Relaxed point defects in PtZn4O6 (Immm)

Each is one defect in a periodic cell, named by the atoms that it adds and removes. Nearby atoms may have rearranged, and its site needn't be the most stable one. Unless it was free, the lattice is the bulk crystal's, which may come from another functional.

O in place of one Pt atom (O49Pt7Zn32, charge -6), loosely relaxed in r2SCAN:
88
Lattice="-6.0508 -6.105 0 6.0508 -6.105 0 -3.0254 -3.0525 12.8335" pbc="T T T"
O -1.373 -7.561 0.021
O 1.363 -7.564 0.035
Pt -0.022 -6.065 0.019
O -1.447 -4.656 0.049
Pt -0.154 -3.069 0.088
O -1.674 -1.95 0.641
Zn 4.491 -5.559 1.075
Zn -4.31 -7.411 1.702
Zn -4.52 -4.679 1.824
O 0.044 -9.013 2.01
O -0.004 -6.09 2.036
Zn 1.631 -4.439 2.012
Zn -1.506 -7.598 2.138
Zn 1.737 -7.579 2.063
O -5.944 -6.083 2.079
O 2.933 -5.963 2.231
Zn -1.536 -4.591 2.167
O -3.138 -8.97 2.314
O -2.971 -6.065 2.284
O -3.166 -3.222 2.353
Zn -0.86 -1.567 2.553
O -0.013 -3.33 2.674
Zn -0.021 -9.289 4.048
O 1.528 -7.78 4.243
Zn 3.149 -6.013 4.205
Pt 2.961 -9.18 4.333
Pt -3.016 -9.129 4.327
O -1.571 -7.726 4.271
O 4.338 -7.683 4.334
Zn -3.196 -6.111 4.263
O 1.539 -10.587 4.4
O -1.56 -10.532 4.423
O -4.451 -7.713 4.42
O -1.711 -4.563 4.46
O 1.719 -4.548 4.508
Zn 0.066 -3.386 4.542
Zn -1.416 -7.597 6.3
Zn 1.48 -10.636 6.442
O -2.964 -9.149 6.352
O 3.015 -9.081 6.366
Zn -4.542 -7.63 6.425
Zn 1.531 -7.599 6.374
O -3.061 -6.099 6.404
Zn -1.568 -4.59 6.449
Zn -1.527 -13.72 6.458
O -2.989 -12.248 6.478
O -0.049 -12.219 6.539
Zn -1.48 -10.656 6.462
O -6.072 -9.125 6.467
O 0.05 -9.115 6.464
O 0.098 -6.096 6.488
Zn -4.384 -10.711 6.551
O -1.369 -7.473 8.342
Zn -2.994 -6.132 8.417
O -1.37 -4.626 8.408
O 1.418 -10.74 8.479
Zn -0.036 -9.105 8.51
O -4.661 -7.557 8.47
Pt 0.045 -6.051 8.518
O -1.422 -13.595 8.626
Pt 0.016 -12.182 8.56
O -1.429 -10.775 8.552
O -4.554 -10.748 8.579
Zn -6.106 -9.128 8.576
O 1.496 -7.448 8.639
Zn -2.973 -12.215 8.68
O -2.959 -6.218 10.311
O -0.151 -8.952 10.448
O -0.037 -5.913 10.512
O -2.956 -3.122 10.495
O -6.01 -9.089 10.565
O -5.894 -5.991 10.558
Zn -4.575 -10.599 10.747
Zn 1.581 -7.957 10.73
Zn -4.529 -7.61 10.74
Zn -4.221 -4.648 10.75
O -2.894 -12.068 10.765
O -3.082 -9.134 10.834
Zn -7.589 -7.828 10.849
Zn -1.444 -7.487 10.751
Zn -1.197 -10.573 10.901
Zn -1.472 -4.454 10.885
O 1.076 -10.022 12.489
O -4.508 -13.411 12.563
O -1.618 -13.516 12.739
Pt -3.031 -12.131 12.789
O -1.724 -7.579 12.778
O -1.751 -4.721 12.763

O in place of one Pt atom (O49Pt7Zn32, charge -1, atomic moments summing to 0.9 μB), loosely relaxed in r2SCAN:
88
Lattice="-6.0508 -6.105 0 6.0508 -6.105 0 -3.0254 -3.0525 12.8335" pbc="T T T"
O -1.34 -7.646 0.001
O 4.545 -7.33 -0.001
Pt -0.002 -6.106 -0.001
O -1.28 -4.531 0.011
O -0.5 -3.439 0.002
O 0.002 -9.184 2.038
Zn -4.538 -7.71 2.01
O -6.044 -6.146 2.01
O -0.008 -6.129 2.013
Zn -1.517 -1.596 2.05
Zn -1.564 -10.801 2.137
Zn -1.602 -7.588 2.126
Zn 1.599 -7.558 2.132
Zn -4.43 -4.674 2.103
Zn 1.545 -4.546 2.062
O -3.03 -9.145 2.254
O -2.977 -6.079 2.308
O 2.998 -6.08 2.292
Zn -1.444 -4.636 2.343
O -3.011 -3.064 2.258
O -0.004 -3.086 2.323
O -1.559 -10.559 4.254
O 1.556 -10.564 4.272
Pt -3.015 -9.159 4.279
Zn -0.004 -9.164 4.271
Pt 3.008 -9.156 4.286
O -1.555 -7.757 4.277
O 1.551 -7.765 4.254
O -4.44 -7.729 4.323
O 4.435 -7.731 4.306
Zn -3.08 -6.124 4.319
Zn 3.012 -6.106 4.287
O 1.598 -4.468 4.326
Zn 0.016 -3.014 4.326
O -1.606 -4.472 4.377
O -2.998 -9.168 6.292
O 2.991 -9.143 6.301
Zn -4.53 -10.684 6.417
Zn -1.516 -10.683 6.411
Zn 1.499 -10.676 6.416
O -6.059 -9.149 6.444
Zn -4.536 -7.633 6.406
Zn -1.505 -7.63 6.416
Zn 1.511 -7.629 6.417
Zn 4.524 -7.623 6.411
O -3.027 -6.097 6.387
O 3.024 -6.107 6.367
Zn -1.512 -4.58 6.425
O -0.033 -12.195 6.527
O -0.002 -9.157 6.458
O 0.029 -6.112 6.54
Pt -0.015 -12.207 8.54
O 1.411 -10.783 8.515
Zn -6.099 -9.176 8.513
Zn 0.001 -9.151 8.531
O -4.633 -7.526 8.45
O -1.424 -7.52 8.508
Zn -3.009 -6.06 8.505
O -1.414 -4.676 8.516
O -1.469 -13.615 8.559
Zn -3.024 -12.212 8.558
O -4.579 -10.807 8.554
O -1.47 -10.812 8.571
O 1.472 -7.5 8.575
Pt 0.013 -6.105 8.554
O -5.995 -9.131 10.522
O -0.021 -9.139 10.53
Zn -4.479 -7.694 10.491
O -3.042 -6.139 10.507
O -6.041 -6.123 10.569
O -0.009 -6.099 10.579
Zn -4.62 -10.64 10.702
Zn -1.425 -10.607 10.694
Zn -7.462 -7.734 10.721
Zn 1.454 -7.748 10.697
O -3.026 -12.211 10.79
O -3.03 -9.172 10.818
Zn -1.49 -7.607 10.762
Zn -4.553 -4.652 10.784
Zn -1.517 -4.663 10.815
O -3.02 -3.09 10.818
O -4.34 -13.72 12.829
O -1.703 -13.749 12.826
Pt -3.023 -12.218 12.83
O -1.714 -10.68 12.83
O -7.669 -10.494 12.828
O -1.682 -7.733 12.831
Pt -3.038 -3.088 12.832

O in place of one Pt atom (O49Pt7Zn32, charge -3, atomic moments summing to 0.9 μB), loosely relaxed in r2SCAN:
88
Lattice="-6.0508 -6.105 0 6.0508 -6.105 0 -3.0254 -3.0525 12.8335" pbc="T T T"
Pt -0.022 -9.205 0.008
O 1.369 -7.76 0.009
Pt 0.058 -6.202 0.057
O 1.599 -5.064 0.428
Zn 1.418 -2.578 1.17
Zn -1.714 -4.379 1.805
O -0.233 -12.223 1.987
Zn -1.808 -10.77 2.024
O 0.165 -9.378 2.039
Zn 4.475 -7.588 1.99
Zn -1.897 -7.407 1.969
Zn 1.569 -7.741 2.13
O -0.077 -6.44 2.052
O -2.965 -9.074 2.223
O 3.126 -9.002 2.31
O -2.977 -5.829 2.33
Zn -4.702 -4.946 2.283
O 0.012 -3.305 2.267
O 2.881 -6.1 2.46
Zn 1.112 -5.009 2.658
O -1.581 -10.499 4.245
Zn -0.052 -9.103 4.181
Zn 0.012 -2.858 4.237
O 1.551 -10.515 4.328
Pt -3.046 -9.092 4.269
Pt 3.024 -9.117 4.324
O 1.507 -7.767 4.302
O -1.602 -7.703 4.252
Zn -2.935 -6.029 4.296
O -4.451 -7.661 4.42
Zn 3.219 -6.09 4.384
O -1.555 -4.38 4.426
O 1.557 -4.39 4.445
O -1.581 -1.612 4.395
O -3.01 -9.124 6.277
O 2.954 -9.106 6.334
O -3.009 -12.176 6.392
Zn 1.465 -10.637 6.374
Zn -1.522 -7.569 6.393
Zn 1.48 -7.574 6.373
Zn -4.549 -7.548 6.407
O -2.979 -6.038 6.383
Zn -1.494 -4.497 6.444
Zn -1.537 -13.747 6.516
O -0.07 -12.125 6.539
Zn -4.544 -10.626 6.451
Zn -1.535 -10.603 6.454
O -6.077 -9.094 6.537
O -0.068 -9.092 6.465
O 0.026 -6.08 6.501
O 1.381 -10.722 8.443
O -4.621 -7.433 8.423
O -4.565 -10.764 8.528
Zn 0.05 -9.107 8.514
O -1.429 -7.458 8.517
O 1.457 -7.45 8.538
Zn -3.077 -5.993 8.493
Pt 0.011 -6.041 8.523
O -1.417 -4.613 8.54
O -1.486 -13.559 8.616
Zn -3.037 -12.183 8.618
Pt -0.035 -12.15 8.55
O -1.504 -10.765 8.605
Zn -5.927 -9.081 8.556
O 0.031 -9.123 10.509
O -5.895 -9.018 10.511
O -3.143 -6.036 10.479
O -0.019 -6.002 10.515
O -0.058 -12.158 10.577
Zn -1.641 -7.569 10.557
Zn -1.416 -10.569 10.742
Zn -7.455 -7.744 10.727
Zn 1.377 -7.651 10.74
Zn -1.612 -4.621 10.699
O -3.168 -12.15 10.805
Zn 1.449 -10.677 10.847
Zn -4.646 -10.559 10.754
O 3.056 -9.112 10.794
O -2.904 -9.125 10.877
Zn -4.556 -7.485 10.919
O -1.307 -6.968 12.482
O -7.604 -10.407 12.679
O -4.419 -13.751 12.823
O -1.705 -13.73 12.773
O -4.394 -10.705 12.804
O 1.617 -10.552 12.827
Pt 2.999 -9.164 12.809
O -4.283 -7.786 12.824

O in place of one Pt atom (O49Pt7Zn32, charge -5, atomic moments summing to 1 μB), loosely relaxed in r2SCAN:
88
Lattice="-6.0508 -6.105 0 6.0508 -6.105 0 -3.0254 -3.0525 12.8335" pbc="T T T"
O 1.396 -7.58 0.021
O -1.357 -7.537 0.016
Pt 0.028 -6.088 0.018
O -1.375 -4.653 0.051
Pt -0.051 -3.09 0.093
O -1.623 -1.987 0.568
Zn 4.54 -5.52 1.042
Zn -4.348 -7.44 1.794
Zn -4.508 -4.695 1.818
O 0.043 -9.001 2.003
O 0.06 -6.073 2.034
Zn -1.512 -7.616 2.136
Zn 1.733 -7.604 2.067
O -5.938 -6.096 2.073
Zn 1.69 -4.536 2.067
Zn -1.543 -4.626 2.183
O -3.142 -9.01 2.315
O -2.952 -6.093 2.316
O 3.043 -6.068 2.276
O -3.159 -3.234 2.349
O -0.034 -3.236 2.424
Zn -1.048 -1.487 2.49
Zn -0.024 -9.291 4.041
Pt 2.976 -9.192 4.333
Pt -3.023 -9.134 4.323
O 1.516 -7.818 4.254
O -1.569 -7.74 4.288
Zn -3.205 -6.121 4.285
Zn 3.175 -6.019 4.261
O 1.543 -10.586 4.411
O -1.556 -10.524 4.427
O -4.496 -7.755 4.408
O 4.404 -7.744 4.351
O -1.621 -4.497 4.41
O 1.653 -4.507 4.402
Zn 0.056 -3.209 4.406
Zn -1.472 -7.597 6.348
O -2.988 -9.154 6.353
O 3.019 -9.097 6.362
Zn 1.513 -7.604 6.356
O -3.05 -6.104 6.373
O 3.036 -6.129 6.386
Zn -1.538 -4.601 6.417
Zn -1.534 -13.737 6.476
O -0.043 -12.221 6.546
Zn -4.464 -10.695 6.478
Zn -1.486 -10.649 6.462
Zn 1.492 -10.635 6.467
O -6.049 -9.152 6.482
O 0.032 -9.112 6.536
Zn -4.537 -7.638 6.466
O 0.062 -6.116 6.497
O -1.427 -4.657 8.422
O -4.575 -10.759 8.549
O -1.452 -10.793 8.548
Zn -0.048 -9.095 8.516
O -4.621 -7.512 8.518
O -1.44 -7.443 8.451
Zn -3.006 -6.093 8.548
Pt 0.015 -6.05 8.525
O -4.596 -4.683 8.516
O -1.435 -13.586 8.597
Zn -3.002 -12.19 8.633
Pt 0.007 -12.189 8.567
Zn -6.125 -9.143 8.565
O 1.49 -7.427 8.624
O -0.083 -9.012 10.438
O -6.006 -9.093 10.546
O -0.066 -5.916 10.514
O -2.941 -3.089 10.514
O -3.026 -6.177 10.564
O -5.942 -6.005 10.569
Zn -4.581 -10.604 10.742
Zn 1.612 -7.867 10.701
Zn -1.41 -7.538 10.748
Zn -4.338 -4.509 10.675
O -2.938 -12.073 10.753
Zn -1.282 -10.586 10.839
O -3.037 -9.137 10.831
Zn -7.579 -7.793 10.843
Zn -4.578 -7.634 10.76
Zn -1.472 -4.424 10.92
O -4.53 -13.373 12.55
O 1.159 -10.016 12.502
O -1.636 -13.531 12.739
Pt -3.031 -12.116 12.787
O -1.641 -7.623 12.8
O -1.665 -4.733 12.805

Zn in place of one O atom (O47Pt8Zn33, charge +2), loosely relaxed in r2SCAN:
88
Lattice="-6.0508 -6.105 0 6.0508 -6.105 0 -3.0254 -3.0525 12.8335" pbc="T T T"
O -1.389 -10.67 0.001
Pt 0.031 -9.3 0.001
O 1.319 -7.689 0.001
Zn -3.017 -6.327 0
Pt 0.064 -6.104 0.002
O -1.261 -4.555 0.002
O 1.373 -4.56 0.001
Pt 0.054 -3.013 0.002
O -1.253 -1.5 0
O 1.35 -1.415 -0.001
O -3.069 -6.028 1.946
O -0.009 -12.135 2.023
O 0.014 -6.091 2.017
O 0.006 -3.006 2.044
O -0.023 -9.189 2.056
Zn 1.602 -7.556 2.093
Zn 4.464 -7.544 2.115
Zn 1.603 -4.599 2.113
Zn -1.6 -10.705 2.181
Zn 1.467 -10.672 2.197
O 2.99 -9.166 2.223
Zn -4.572 -7.552 2.223
Zn -1.463 -7.599 2.201
Zn -1.523 -4.579 2.159
O -3.024 -9.079 2.251
O 3.03 -6.081 2.328
O -1.613 -4.496 4.234
O -1.563 -1.669 4.24
O 1.595 -10.595 4.287
O -1.563 -10.496 4.3
Pt 3.016 -9.164 4.253
Pt -3.027 -9.106 4.279
Zn 0.007 -9.146 4.342
O 1.551 -7.775 4.272
O -4.446 -7.666 4.262
O -1.598 -7.675 4.266
Zn -3.024 -6.079 4.336
Zn 2.986 -6.095 4.321
O 1.566 -4.396 4.254
Zn -0.005 -3.049 4.305
O -3.029 -9.123 6.297
O 3.018 -6.091 6.344
O -3.016 -3.049 6.274
Zn -1.518 -10.68 6.415
O -6.051 -9.152 6.409
Zn -4.541 -7.622 6.421
Zn -1.519 -7.611 6.439
Zn 1.508 -7.627 6.418
Zn 4.548 -7.619 6.372
O -3.031 -6.09 6.419
Zn -1.518 -4.57 6.41
Zn 1.508 -4.563 6.389
Zn 1.52 -10.675 6.452
O -0.002 -9.151 6.487
O -0.009 -6.074 6.534
O -6.049 -6.114 6.558
Zn -3.023 -12.206 8.492
Zn -0.041 -9.152 8.506
Zn -6.047 -9.135 8.48
O -7.479 -7.552 8.544
O 1.462 -7.446 8.535
Zn -3.03 -6.096 8.529
O -1.48 -10.835 8.56
O -4.627 -10.729 8.569
O -4.636 -7.551 8.603
O -1.462 -7.45 8.566
Pt -6.057 -6.115 8.574
Pt -0.001 -6.061 8.553
O -4.59 -4.723 8.593
O -1.417 -4.613 8.575
O -0.022 -9.132 10.499
Zn -1.576 -13.751 10.624
O -0.016 -12.215 10.606
Zn -4.492 -10.66 10.637
O 0.023 -6.02 10.581
Zn -1.55 -4.508 10.617
Zn -1.434 -10.622 10.74
Zn 1.417 -10.601 10.723
Zn -1.439 -7.653 10.702
Zn 1.405 -7.66 10.662
Zn -4.561 -7.639 10.681
O -3.025 -12.253 10.777
O -3.029 -9.153 10.817
O 2.981 -9.104 10.806
O -2.987 -6.086 10.791
O -6.122 -9.07 10.897
Pt -3.041 -15.1 12.827
O -4.384 -10.572 12.832

Zn in place of one O atom (O47Pt8Zn33, charge -2), loosely relaxed in r2SCAN:
88
Lattice="-6.0508 -6.105 0 6.0508 -6.105 0 -3.0254 -3.0525 12.8335" pbc="T T T"
Pt 0.006 -12.192 0.002
O -1.344 -10.725 -0.001
Pt 0.804 -9.77 0.006
O 1.364 -7.708 0.002
O 1.387 -4.618 0.002
Zn -2.937 -3.246 -0.001
O 1.321 -1.557 0.002
Zn -1.601 -7.712 1.923
Zn -1.567 -10.621 1.994
O -6.048 -6.155 2.032
O 0.037 -6.152 2.019
O -0.022 -3.144 2.043
Zn -4.455 -7.546 2.083
Zn 4.482 -7.496 2.113
Zn 1.606 -4.683 2.086
Zn 1.438 -7.671 2.175
Zn -4.576 -4.648 2.198
O -3.1 -9.136 2.276
O 3.056 -9.067 2.256
O -3.009 -6.077 2.316
O 3.064 -6.06 2.299
Zn -1.466 -4.756 2.252
O -0.156 -9.095 2.363
O 1.607 -10.565 4.279
Pt -3.063 -9.147 4.3
Zn -0.062 -9.132 4.324
O -4.51 -7.737 4.262
O 1.621 -7.715 4.321
Zn -3.011 -6.122 4.327
Zn 3.062 -6.082 4.292
O 1.538 -4.457 4.275
O -1.551 -4.44 4.291
Pt -3.005 -3.035 4.281
Zn 0.009 -3.021 4.261
O -1.555 -1.637 4.29
O -1.639 -10.577 4.378
O -1.651 -7.714 4.414
O -3.079 -9.15 6.314
O -3.015 -3.07 6.298
Zn -1.524 -10.682 6.426
Zn 1.503 -10.681 6.408
O 0.011 -9.177 6.439
Zn -4.55 -7.629 6.412
Zn 1.502 -7.629 6.407
Zn 4.53 -7.63 6.424
O -3.064 -6.072 6.395
O 3.024 -6.121 6.394
Zn -1.524 -4.575 6.422
Zn 1.476 -4.594 6.371
O -0.031 -3.031 6.439
Zn -1.545 -7.642 6.464
O -6.044 -6.126 6.535
O -0.049 -6.094 6.52
O -4.674 -10.767 8.443
O -1.418 -13.62 8.543
Zn -3.081 -12.185 8.505
O -1.405 -10.772 8.505
Zn -6.05 -9.18 8.507
Zn 0.028 -9.141 8.538
O -4.575 -7.494 8.544
O -1.485 -7.511 8.544
O 1.387 -7.527 8.463
Pt -0.035 -6.097 8.534
Pt -6.03 -6.091 8.551
Zn -3.019 -6.077 8.569
O -4.58 -4.69 8.552
O -1.483 -4.688 8.571
O -3.153 -12.164 10.467
O -6.057 -9.124 10.515
O 0.016 -9.12 10.533
O 0.041 -12.128 10.578
Zn -4.505 -7.812 10.584
Zn -7.617 -7.701 10.634
O -0.061 -6.09 10.557
Zn -1.585 -10.727 10.662
Zn 1.449 -10.546 10.713
Zn -1.426 -7.734 10.741
O -3.003 -9.214 10.808
Zn 1.455 -7.575 10.838
O -3.014 -6.204 10.785
Zn -1.431 -4.502 10.755
O -3.037 -3.108 10.807
Zn -4.612 -10.766 10.878
O -4.448 -10.596 12.821
Pt -3.013 -9.245 12.83
O -4.362 -7.652 12.825
Pt -2.999 -6.168 12.831
O -4.562 -4.888 12.828

Zn in place of one O atom (O47Pt8Zn33, charge -4), loosely relaxed in r2SCAN:
88
Lattice="-6.0508 -6.105 0 6.0508 -6.105 0 -3.0254 -3.0525 12.8335" pbc="T T T"
O -1.238 -10.722 0.02
Pt -5.906 -6.083 0.001
Zn -1.879 -7.729 1.749
Zn 1.866 -4.742 1.931
Zn 4.382 -7.612 2.045
O -5.855 -6.124 2.032
O 0.297 -6.044 1.989
Zn -1.317 -10.702 2.063
Zn -4.284 -4.787 2.06
Zn -4.844 -7.869 2.153
Zn 1.241 -7.809 2.158
O -3.249 -9.103 2.302
O -0.381 -8.977 2.344
O 2.844 -9.031 2.307
O -2.734 -5.999 2.293
O 3.329 -6 2.308
Zn -1.181 -4.769 2.439
O -0.392 -2.957 2.556
O 1.556 -10.587 4.218
Pt -3.095 -9.138 4.323
Zn -0.128 -9.094 4.298
Pt 2.959 -9.127 4.323
O -4.502 -7.682 4.316
O 1.551 -7.691 4.312
Zn -3.024 -6.131 4.288
Zn 3.044 -6.069 4.295
O 1.565 -4.503 4.308
O -1.664 -10.553 4.41
O -1.69 -4.487 4.442
Zn -0.095 -2.966 4.442
O -1.704 -7.686 4.471
O 4.324 -7.659 4.5
Zn 1.409 -10.69 6.305
O -3.09 -9.157 6.33
O 2.952 -9.174 6.34
O -0.037 -9.146 6.379
Zn -4.596 -7.614 6.395
Zn 1.456 -7.615 6.399
O -3.105 -6.083 6.424
Zn 1.462 -4.602 6.369
O -0.061 -3.032 6.433
O -0.07 -12.215 6.509
Zn -1.578 -10.662 6.462
Zn -1.568 -7.644 6.477
Zn 4.432 -7.622 6.526
O -0.062 -6.094 6.516
O 2.967 -6.089 6.487
Zn -1.578 -4.555 6.467
O -4.704 -10.753 8.429
O 1.334 -10.733 8.38
O -4.696 -7.551 8.429
Zn -3.096 -6.03 8.413
Pt -0.043 -12.19 8.522
O -1.451 -10.753 8.536
Zn -6.034 -9.181 8.542
Zn 0.042 -9.146 8.538
O -1.445 -7.564 8.536
O 1.369 -7.521 8.457
Pt -0.047 -6.096 8.526
O -1.448 -4.633 8.532
O -1.46 -13.64 8.595
Zn -3.124 -12.184 8.561
O -3.291 -6.041 10.303
O -3.287 -12.109 10.509
O -0.097 -12.14 10.548
O -5.878 -9.085 10.54
O 0.193 -9.112 10.541
Zn -4.337 -7.765 10.491
O -0.14 -6.097 10.543
Zn -1.672 -10.826 10.68
Zn 1.457 -10.63 10.725
Zn -7.434 -7.822 10.705
Zn -1.318 -7.797 10.714
Zn -1.68 -4.745 10.704
O -2.864 -9.167 10.788
O -2.922 -3.095 10.804
Zn -4.759 -10.742 10.922
Zn 1.549 -7.614 10.857
Pt -2.111 -12.808 12.831
O -1.56 -10.749 12.821
O -7.541 -10.631 12.82
O -4.343 -10.548 12.789
Pt -2.889 -9.206 12.806
O -1.439 -7.715 12.761
O -4.162 -7.596 12.76
Zn -5.799 -6.396 12.811
Pt -2.757 -6.147 12.824
O -4.418 -4.929 12.83

Zn in place of one O atom (O47Pt8Zn33, charge +1, atomic moments summing to 1 μB), loosely relaxed in r2SCAN:
88
Lattice="-6.0508 -6.105 0 6.0508 -6.105 0 -3.0254 -3.0525 12.8335" pbc="T T T"
Pt 0.148 -9.267 0.001
O 1.336 -7.613 0
O -1.529 -7.383 0.002
Zn -3.117 -6.175 -0.001
O -1.333 -4.568 0
O 1.369 -4.588 0
Pt 0.024 -3.045 -0.001
O 0.007 -12.174 2.029
Zn 4.437 -7.547 2.049
O -0.011 -6.091 2.014
O -3.105 -6.01 2.025
O 0.009 -3.046 2.044
Zn -1.592 -10.719 2.102
O 0.018 -9.16 2.067
Zn -1.505 -7.632 2.105
Zn 1.589 -7.547 2.106
Zn 1.588 -4.609 2.115
Zn 1.452 -10.67 2.193
O 3 -9.157 2.244
O -3.02 -9.101 2.243
Zn -4.581 -7.573 2.21
Zn -1.524 -4.59 2.179
O 3.025 -6.073 2.326
O -1.591 -7.684 4.238
O -1.557 -1.66 4.246
O 1.596 -10.576 4.3
O -1.556 -10.502 4.277
Pt 3.023 -9.151 4.268
Pt -3.017 -9.112 4.264
Zn 0.006 -9.13 4.314
O 1.566 -7.757 4.282
O -4.447 -7.685 4.264
Zn -3.02 -6.081 4.301
Zn 3.034 -6.085 4.32
O -1.6 -4.48 4.256
O 1.571 -4.4 4.267
Zn 0 -3.041 4.31
O -3.022 -9.128 6.287
O -3.014 -3.046 6.29
Zn -4.538 -10.665 6.406
Zn -1.508 -10.672 6.411
O -6.043 -9.153 6.436
Zn -7.553 -7.623 6.392
Zn -4.538 -7.623 6.416
Zn -1.512 -7.611 6.424
Zn 1.517 -7.621 6.42
O -3.02 -6.095 6.398
O 3.023 -6.083 6.351
Zn -4.528 -4.571 6.438
Zn -1.512 -4.57 6.415
O 0.001 -9.141 6.482
O -6.043 -6.103 6.541
O 0.001 -6.078 6.545
O -1.432 -13.632 8.528
Zn -3.024 -12.186 8.518
O -1.463 -10.815 8.548
Zn -6.045 -9.137 8.534
Zn 0.003 -9.145 8.514
Zn -3.027 -6.095 8.524
Pt -0.001 -12.208 8.565
O -4.618 -10.741 8.597
O -4.627 -7.535 8.576
O -1.457 -7.457 8.559
O 1.468 -7.455 8.554
Pt 0.01 -6.066 8.569
O -4.586 -4.717 8.587
O -1.421 -4.635 8.569
O -0.019 -9.131 10.507
Zn -1.59 -13.735 10.629
O -0.016 -12.211 10.589
O 0.018 -6.053 10.589
Zn -1.558 -4.522 10.623
Zn -4.532 -10.693 10.732
Zn -1.45 -10.608 10.723
Zn -1.448 -7.666 10.709
Zn 1.419 -7.676 10.733
Zn -4.558 -7.648 10.655
O -2.992 -12.213 10.769
Zn 1.398 -10.605 10.788
O -6.146 -9.06 10.808
O -3.052 -9.148 10.816
O 3.013 -9.131 10.797
O -2.996 -6.112 10.787
Pt -2.926 -15.149 12.827
O -4.295 -13.725 12.832
Pt -3.021 -9.149 12.831
O -4.377 -4.661 12.832
O -1.655 -4.57 12.831

Zn in place of one O atom (O47Pt8Zn33, charge -1, atomic moments summing to 0.9 μB), loosely relaxed in r2SCAN:
88
Lattice="-6.0508 -6.105 0 6.0508 -6.105 0 -3.0254 -3.0525 12.8335" pbc="T T T"
Pt 0.005 -12.135 0.003
O -1.382 -10.703 0
Pt 0.664 -9.627 0.002
O 1.355 -4.59 0.002
Zn -3.008 -3.206 0.001
Pt -0.003 -3.093 0
O 1.288 -1.542 0.004
Zn -1.584 -7.718 1.926
Zn -1.602 -10.685 2.011
O -6.068 -6.127 2.035
O -0.009 -6.146 2.015
O -0.024 -3.11 2.045
Zn -4.458 -7.557 2.081
Zn 4.499 -7.517 2.131
Zn 1.58 -4.654 2.096
O -0.024 -9.174 2.239
O 3.043 -9.123 2.24
Zn 1.486 -7.581 2.185
Zn -4.572 -4.667 2.221
Zn -1.493 -4.741 2.244
O -3.059 -9.153 2.255
O -3.046 -6.07 2.309
O 3.014 -6.103 2.321
O -1.606 -10.572 4.319
O 1.595 -10.567 4.316
Pt -3.044 -9.156 4.278
Zn -0.026 -9.161 4.278
O -4.494 -7.75 4.259
O -1.598 -7.75 4.31
O 1.594 -7.75 4.318
Zn -2.998 -6.136 4.315
Zn 3.052 -6.089 4.32
O 1.549 -4.451 4.275
O -1.55 -4.448 4.295
Pt -3.012 -3.05 4.282
Zn 0.014 -3.04 4.283
O -1.553 -1.654 4.284
O -3.043 -9.151 6.296
O -3.007 -3.061 6.292
Zn -1.515 -10.679 6.416
Zn -7.561 -7.631 6.415
Zn -4.534 -7.631 6.412
Zn -1.513 -7.634 6.417
Zn 1.509 -7.628 6.418
O -3.03 -6.097 6.367
O 3.021 -6.107 6.377
Zn -4.536 -4.578 6.416
Zn -1.509 -4.58 6.423
Zn 1.513 -4.581 6.417
O -6.047 -9.158 6.465
O 0.005 -9.165 6.459
O -6.037 -6.117 6.541
O -0.013 -6.094 6.538
O -1.432 -13.622 8.507
O -4.625 -10.802 8.547
O -1.431 -10.802 8.51
Zn -6.045 -9.191 8.515
Zn 0.027 -9.141 8.514
O -4.577 -7.505 8.542
O -1.477 -7.504 8.541
O 1.422 -7.519 8.522
Zn -3.048 -12.214 8.551
Pt -6.035 -6.104 8.551
Zn -3.016 -6.092 8.552
Pt -0.017 -6.104 8.556
O -4.582 -4.707 8.556
O -1.473 -4.702 8.572
O -0.031 -9.154 10.513
O -6.101 -9.118 10.52
O -3.02 -12.231 10.59
Zn -1.543 -10.637 10.643
Zn -4.538 -7.796 10.595
Zn -7.62 -7.727 10.605
O -6.013 -6.074 10.596
O -0.024 -6.102 10.577
Zn 1.462 -10.567 10.704
Zn -1.456 -7.702 10.729
O -3.041 -9.193 10.807
O 2.987 -9.18 10.805
Zn 1.415 -7.633 10.827
O -3.021 -6.161 10.789
Zn -1.442 -4.515 10.757
Zn -4.596 -10.763 10.869
O -1.676 -10.681 12.831
O -4.451 -10.593 12.817
Pt -3.054 -9.21 12.828
O -4.415 -7.617 12.828
O -4.593 -4.872 12.832
